Relaxed structures: Fm-3m KCl(100) on P-4m2 CdZnTe2(100) [zincblende (110)]

3 cells of KCl(100) on 2 of CdZnTe2(100), with [011] along [010]; the film is strained by +0.4% and −3.6% in the plane and +0.6% along its normal. The learned potential PET-MAD placed the film on the substrate, for up to three pairs of terminations. DFT then relaxed up to 6 Å on each side of the interface, with the rest of the substrate held and the rest of the film rigid, and the same atoms of each slab alone.

The interface (10 Cd, 18 Cl, 18 K, 20 Te and 10 Zn atoms), relaxed in r2SCAN+rVV10:
76
Lattice="4.4305 0 0 0 12.7613 0 0 0 53.76" pbc="T T F"
Te 4.429 1.645 7.337
Te 4.429 8.025 7.337
Zn 2.212 2.778 8.126
Zn 2.212 9.159 8.126
Cd 0.002 0.088 9.681
Cd 0.002 6.468 9.681
Te 2.215 4.718 9.851
Te 2.215 11.098 9.851
Te 0 1.727 12.006
Zn 2.215 3.19 12.006
Te 0 8.108 12.006
Zn 2.215 9.571 12.006
Cd 0 0 14.221
Te 2.215 4.653 14.221
Cd 0 6.381 14.221
Te 2.215 11.034 14.221
Te 0 1.727 16.436
Zn 2.215 3.19 16.436
Te 0 8.108 16.436
Zn 2.215 9.571 16.436
Cd 0 0 18.652
Te 2.215 4.653 18.652
Cd 0 6.381 18.652
Te 2.215 11.034 18.652
Te 0 1.727 20.867
Zn 2.215 3.19 20.867
Te 0 8.108 20.867
Zn 2.215 9.571 20.867
Cd 0.008 6.337 23.03
Te 2.216 11.1 23.022
Cd 0 0.073 23.147
Te 2.22 4.609 23.11
Te 4.429 8.176 25.167
Zn 2.213 9.649 25.212
Zn 2.212 3.169 25.364
Te 4.427 1.697 25.453
Cd 4.426 6.035 26.857
Te 2.216 10.825 27.502
Cd 0.001 12.473 27.463
Te 2.212 4.602 27.584
Cl 4.422 0.507 30.115
K 2.204 2.706 30.578
K 2.205 6.846 30.731
K 2.204 11.038 30.815
Cl 4.42 4.75 30.924
Cl 4.418 8.957 30.864
Cl 2.197 2.577 33.801
K 4.413 0.51 33.888
K 4.413 4.751 33.922
Cl 2.202 6.872 33.915
K 4.417 8.977 33.91
Cl 2.197 11.17 33.882
Cl 4.414 0.497 37.02
K 2.199 2.624 37.02
Cl 4.414 4.751 37.02
K 2.199 6.878 37.02
Cl 4.414 9.005 37.02
K 2.199 11.132 37.02
K 4.414 0.497 40.158
Cl 2.199 2.624 40.158
K 4.414 4.751 40.158
Cl 2.199 6.878 40.158
K 4.414 9.005 40.158
Cl 2.199 11.132 40.158
Cl 4.418 0.501 43.292
K 2.205 2.629 43.292
Cl 4.418 4.755 43.292
K 2.205 6.882 43.292
Cl 4.418 9.009 43.292
K 2.205 11.136 43.292
K 4.412 0.499 46.399
Cl 2.196 2.627 46.423
K 4.412 4.753 46.399
Cl 2.196 6.88 46.423
K 4.412 9.007 46.399
Cl 2.196 11.134 46.423

The strained slab of Fm-3m KCl(100) alone (18 Cl and 18 K atoms), relaxed in r2SCAN+rVV10:
36
Lattice="4.4305 0 0 0 12.7613 0 0 0 28.8" pbc="T T F"
Cl 4.427 0.5 6.566
K 2.204 2.628 6.597
Cl 4.418 4.756 6.574
K 2.21 6.877 6.595
Cl 4.423 9.009 6.569
K 2.215 11.133 6.588
K 4.419 0.495 9.69
Cl 2.198 2.621 9.701
K 4.411 4.751 9.698
Cl 2.195 6.875 9.7
K 4.41 9.001 9.697
Cl 2.202 11.128 9.699
Cl 4.414 0.497 12.832
K 2.199 2.624 12.832
Cl 4.414 4.751 12.832
K 2.199 6.878 12.832
Cl 4.414 9.005 12.832
K 2.199 11.132 12.832
K 4.414 0.497 15.97
Cl 2.199 2.624 15.97
K 4.414 4.751 15.97
Cl 2.199 6.878 15.97
K 4.414 9.005 15.97
Cl 2.199 11.132 15.97
Cl 4.418 0.501 19.104
K 2.205 2.629 19.104
Cl 4.418 4.755 19.104
K 2.205 6.882 19.104
Cl 4.418 9.009 19.104
K 2.205 11.136 19.104
K 4.412 0.499 22.211
Cl 2.196 2.627 22.234
K 4.412 4.753 22.211
Cl 2.196 6.88 22.234
K 4.412 9.007 22.211
Cl 2.196 11.134 22.234

The interface (10 Cd, 18 Cl, 18 K, 20 Te and 10 Zn atoms), relaxed in r2SCAN+rVV10:
76
Lattice="4.4305 0 0 0 12.7613 0 0 0 53.76" pbc="T T F"
Te 2.211 4.465 7.295
Te 2.211 10.846 7.295
Cd 4.427 5.92 8.014
Cd 4.427 12.3 8.014
Zn 2.213 3.23 9.601
Zn 2.213 9.61 9.601
Te 4.428 1.747 9.66
Te 4.428 8.128 9.66
Cd 0 0 11.864
Te 2.215 4.653 11.864
Cd 0 6.381 11.864
Te 2.215 11.034 11.864
Te 0 1.727 14.079
Zn 2.215 3.19 14.079
Te 0 8.108 14.079
Zn 2.215 9.571 14.079
Cd 0 0 16.294
Te 2.215 4.653 16.294
Cd 0 6.381 16.294
Te 2.215 11.034 16.294
Te 0 1.727 18.51
Zn 2.215 3.19 18.51
Te 0 8.108 18.51
Zn 2.215 9.571 18.51
Cd 0 0 20.725
Te 2.215 4.653 20.725
Cd 0 6.381 20.725
Te 2.215 11.034 20.725
Zn 2.224 3.161 22.899
Zn 2.224 9.555 22.919
Te 0.009 1.695 22.968
Te 0.009 8.08 22.97
Te 2.233 4.668 25.081
Te 2.234 11.079 25.101
Cd 0.019 0.049 25.284
Cd 0.019 6.402 25.265
Zn 2.24 2.731 26.81
Zn 2.234 9.182 26.887
Te 0.019 8.007 27.543
Te 0.025 1.629 27.605
Cl 2.28 10.188 30.625
K 0.065 12.338 30.75
K 0.065 3.828 30.839
Cl 2.28 5.932 30.816
Cl 2.278 1.71 30.858
K 0.066 8.049 30.966
K 2.303 1.673 33.946
Cl 0.088 3.804 33.943
K 2.304 5.917 33.947
K 2.303 10.199 33.892
Cl 0.087 12.3 33.892
Cl 0.088 8.068 33.984
Cl 2.312 1.678 37.064
K 0.097 3.805 37.064
Cl 2.312 5.932 37.064
K 0.097 8.059 37.064
Cl 2.312 10.185 37.064
K 0.097 12.312 37.064
K 2.312 1.678 40.202
Cl 0.097 3.805 40.202
K 2.312 5.932 40.202
Cl 0.097 8.059 40.202
K 2.312 10.185 40.202
Cl 0.097 12.312 40.202
Cl 2.316 1.682 43.336
K 0.103 3.809 43.336
Cl 2.316 5.936 43.336
K 0.103 8.063 43.336
Cl 2.316 10.19 43.336
K 0.103 12.317 43.336
K 2.31 1.68 46.443
K 2.31 5.934 46.443
K 2.31 10.188 46.443
Cl 0.094 3.807 46.467
Cl 0.094 8.061 46.467
Cl 0.094 12.315 46.467
